Relaxed crystal structures

Rb2B4O7 (P-1), relaxed in r2SCAN:
{"group": "P-1", "cell": {"a": 6.656, "b": 9.858, "c": 10.643, "alpha": 89.26, "beta": 76.62, "gamma": 78.7}, "sites": [["Rb", "2i", 0.1381, 0.1242, 0.0501], ["Rb", "2i", 0.1684, 0.5201, 0.1251], ["Rb", "2i", 0.2592, 0.6204, 0.508], ["Rb", "2i", 0.2622, 0.9907, 0.4059], ["B", "2i", 0.0622, 0.1616, 0.7403], ["B", "2i", 0.1977, 0.2906, 0.5522], ["B", "2i", 0.2966, 0.9137, 0.735], ["B", "2i", 0.3359, 0.3104, 0.7496], ["B", "2i", 0.3529, 0.7931, 0.1473], ["B", "2i", 0.3708, 0.5588, 0.8025], ["B", "2i", 0.4053, 0.2918, 0.3203], ["B", "2i", 0.4318, 0.7744, 0.8987], ["O", "2i", 0.0325, 0.2348, 0.6203], ["O", "2i", 0.1402, 0.8442, 0.1686], ["O", "2i", 0.1643, 0.0166, 0.6901], ["O", "2i", 0.1863, 0.2269, 0.8055], ["O", "2i", 0.2102, 0.3063, 0.4219], ["O", "2i", 0.2755, 0.4471, 0.8214], ["O", "2i", 0.2973, 0.9018, 0.8631], ["O", "2i", 0.3152, 0.658, 0.9004], ["O", "2i", 0.3375, 0.3329, 0.6102], ["O", "2i", 0.3689, 0.2546, 0.1983], ["O", "2i", 0.43, 0.8192, 0.6429], ["O", "2i", 0.4418, 0.7523, 0.2493], ["O", "2i", 0.4764, 0.7877, 0.0246], ["O", "2i", 0.4827, 0.4254, 0.3087]]}

RbB2F7 (C2), relaxed in r2SCAN:
{"group": "C2", "cell": {"a": 7.823, "b": 7.084, "c": 5.21, "beta": 94.48}, "sites": [["Rb", "2b", 0, 0.452, 0.5], ["B", "4c", 0.8631, 0.9656, 0.1536], ["F", "2a", 0, 0.0669, 0], ["F", "4c", 0.7225, 0.9412, 0.9845], ["F", "4c", 0.8336, 0.0908, 0.3465], ["F", "4c", 0.9364, 0.8015, 0.2406]]}

RbBe(BF4)F2 (Pm), relaxed in r2SCAN:
{"group": "Pm", "cell": {"a": 4.414, "b": 5.898, "c": 5.831, "beta": 88.25}, "sites": [["Rb", "1b", 0.652, 0.5, 0.288], ["Be", "1a", 0.2105, 0, 0.0935], ["B", "1a", 0.7372, 0, 0.7815], ["F", "1a", 0.0541, 0, -0.1647], ["F", "1a", 0.5801, 0, 0.0059], ["F", "2c", 0.1512, 0.2198, 0.2038], ["F", "2c", 0.6686, 0.1947, 0.6696]]}

RbBe2(BO3)F2 (R32), relaxed in r2SCAN:
{"group": "R32", "cell": {"a": 4.442, "c": 19.749}, "sites": [["Rb", "3a", 0, 0, 0], ["Be", "6c", 0, 0, 0.1952], ["B", "3b", 0, 0, 0.5], ["O", "9e", 0.3087, 0, 0.5], ["F", "6c", 0, 0, 0.2725]]}

Rb3K(BF4)4 (Pm), relaxed in r2SCAN:
{"group": "Pm", "cell": {"a": 8.935, "b": 5.509, "c": 7.168, "beta": 89.59}, "sites": [["K", "1a", 0.1868, 0, 0.1554], ["Rb", "1a", 0.6848, 0, 0.3374], ["Rb", "1b", 0.8189, 0.5, 0.8365], ["Rb", "1b", 0.3173, 0.5, 0.6595], ["B", "1a", 0.0646, 0, 0.693], ["B", "1a", 0.5629, 0, 0.809], ["B", "1b", 0.9408, 0.5, 0.3085], ["B", "1b", 0.4254, 0.5, 0.1849], ["F", "1a", 0.1739, 0, 0.5524], ["F", "1a", 0.6774, 0, 0.9411], ["F", "1b", 0.8157, 0.5, 0.4282], ["F", "1b", 0.3058, 0.5, 0.06], ["F", "1a", 0.9213, 0, 0.6171], ["F", "1a", 0.4225, 0, 0.8951], ["F", "1b", 0.0727, 0.5, 0.4094], ["F", "1b", 0.5624, 0.5, 0.0911], ["F", "2c", 0.0828, 0.2063, 0.8069], ["F", "2c", 0.5778, 0.2069, 0.6949], ["F", "2c", 0.9347, 0.2921, 0.194], ["F", "2c", 0.4147, 0.2919, 0.2989]]}

RbB2F7 (P1), relaxed in r2SCAN:
{"group": "P1", "cell": {"a": 5.226, "b": 5.278, "c": 5.234, "alpha": 94.88, "beta": 92.76, "gamma": 84.86}, "sites": [["Rb", "1a", 0.563, 0.467, 0.51], ["B", "1a", 0.9114, 0.8469, 0.1625], ["B", "1a", 0.1976, 0.1183, 0.8628], ["F", "1a", 0.9887, 0.0987, 0.0604], ["F", "1a", 0.7747, 0.7272, 0.9674], ["F", "1a", 0.3995, 0.2176, 0.0016], ["F", "1a", 0.7638, 0.9344, 0.367], ["F", "1a", 0.0843, 0.2832, 0.6933], ["F", "1a", 0.1352, 0.7131, 0.2309], ["F", "1a", 0.2528, 0.8778, 0.7546]]}

Rb3Li(BF4)4 (Pm), relaxed in r2SCAN:
{"group": "Pm", "cell": {"a": 9.052, "b": 5.375, "c": 7.292, "beta": 93.14}, "sites": [["Li", "1a", 0.2576, 0, 0.0125], ["Rb", "1a", 0.6918, 0, 0.3408], ["Rb", "1b", 0.8369, 0.5, 0.8368], ["Rb", "1b", 0.3246, 0.5, 0.6089], ["B", "1a", 0.082, 0, 0.7129], ["B", "1a", 0.5629, 0, 0.7884], ["B", "1b", 0.9326, 0.5, 0.3085], ["B", "1b", 0.4084, 0.5, 0.1425], ["F", "1a", 0.1653, 0, 0.5606], ["F", "1a", 0.657, 0, 0.9455], ["F", "1b", 0.8174, 0.5, 0.4328], ["F", "1b", 0.4777, 0.5, -0.0218], ["F", "1a", 0.9306, 0, 0.6678], ["F", "1a", 0.4135, 0, 0.8356], ["F", "1b", 0.0671, 0.5, 0.4075], ["F", "1b", 0.5127, 0.5, 0.2915], ["F", "2c", 0.1195, 0.2097, 0.8255], ["F", "2c", 0.5883, 0.2109, 0.6813], ["F", "2c", 0.9173, 0.2883, 0.1962], ["F", "2c", 0.3192, 0.2853, 0.1551]]}

Rb3K(BF4)4 (P21/m), relaxed in r2SCAN:
{"group": "P2_1/m", "cell": {"a": 17.911, "b": 5.482, "c": 7.193, "beta": 89.66}, "sites": [["K", "2e", 0.0909, 0.25, 0.1588], ["Rb", "2e", 0.3387, 0.25, 0.3411], ["Rb", "2e", 0.5936, 0.25, 0.1593], ["Rb", "2e", 0.8457, 0.25, 0.3383], ["B", "2e", 0.0279, 0.25, 0.6965], ["B", "2e", 0.2785, 0.25, 0.8122], ["B", "2e", 0.5327, 0.25, 0.6914], ["B", "2e", 0.7886, 0.25, 0.8104], ["F", "2e", 0.0849, 0.25, 0.5625], ["F", "2e", 0.3363, 0.25, 0.9424], ["F", "2e", 0.5905, 0.25, 0.5595], ["F", "2e", 0.8457, 0.25, 0.9418], ["F", "2e", 0.9581, 0.25, 0.6127], ["F", "2e", 0.2089, 0.25, 0.8997], ["F", "2e", 0.4631, 0.25, 0.6061], ["F", "2e", 0.7184, 0.25, 0.8956], ["F", "4f", 0.0349, 0.0419, 0.8103], ["F", "4f", 0.2855, 0.042, 0.6984], ["F", "4f", 0.5396, 0.0417, 0.8048], ["F", "4f", 0.7958, 0.0409, 0.6974]]}

Rb3K(BF4)4 (P-4m2), relaxed in r2SCAN:
{"group": "P-4m2", "cell": {"a": 5.132, "c": 13.179}, "sites": [["Rb", "1a", 0, 0, 0], ["Rb", "2g", 0, 0.5, 0.2521], ["K", "1c", 0.5, 0.5, 0.5], ["B", "1b", 0.5, 0.5, 0], ["B", "1d", 0, 0, 0.5], ["B", "2g", 0, 0.5, 0.7435], ["F", "4j", 0.2249, 0, 0.5603], ["F", "4j", 0.2763, 0, 0.1954], ["F", "4k", 0.2242, 0.5, 0.6826], ["F", "4k", 0.2759, 0.5, 0.0608]]}

Rb3KAl4F16 (P-4), relaxed in r2SCAN:
{"group": "P-4", "cell": {"a": 5.674, "c": 12.37}, "sites": [["K", "1b", 0, 0, 0.5], ["Rb", "1c", 0.5, 0.5, 0], ["Rb", "2g", 0, 0.5, 0.7472], ["Al", "1a", 0, 0, 0], ["Al", "1d", 0.5, 0.5, 0.5], ["Al", "2g", 0, 0.5, 0.2588], ["F", "4h", 0.2132, 0.1219, 0.0765], ["F", "4h", 0.7058, 0.6384, 0.5753], ["F", "4h", 0.788, 0.3802, 0.1807], ["F", "4h", 0.8776, 0.7156, 0.3343]]}
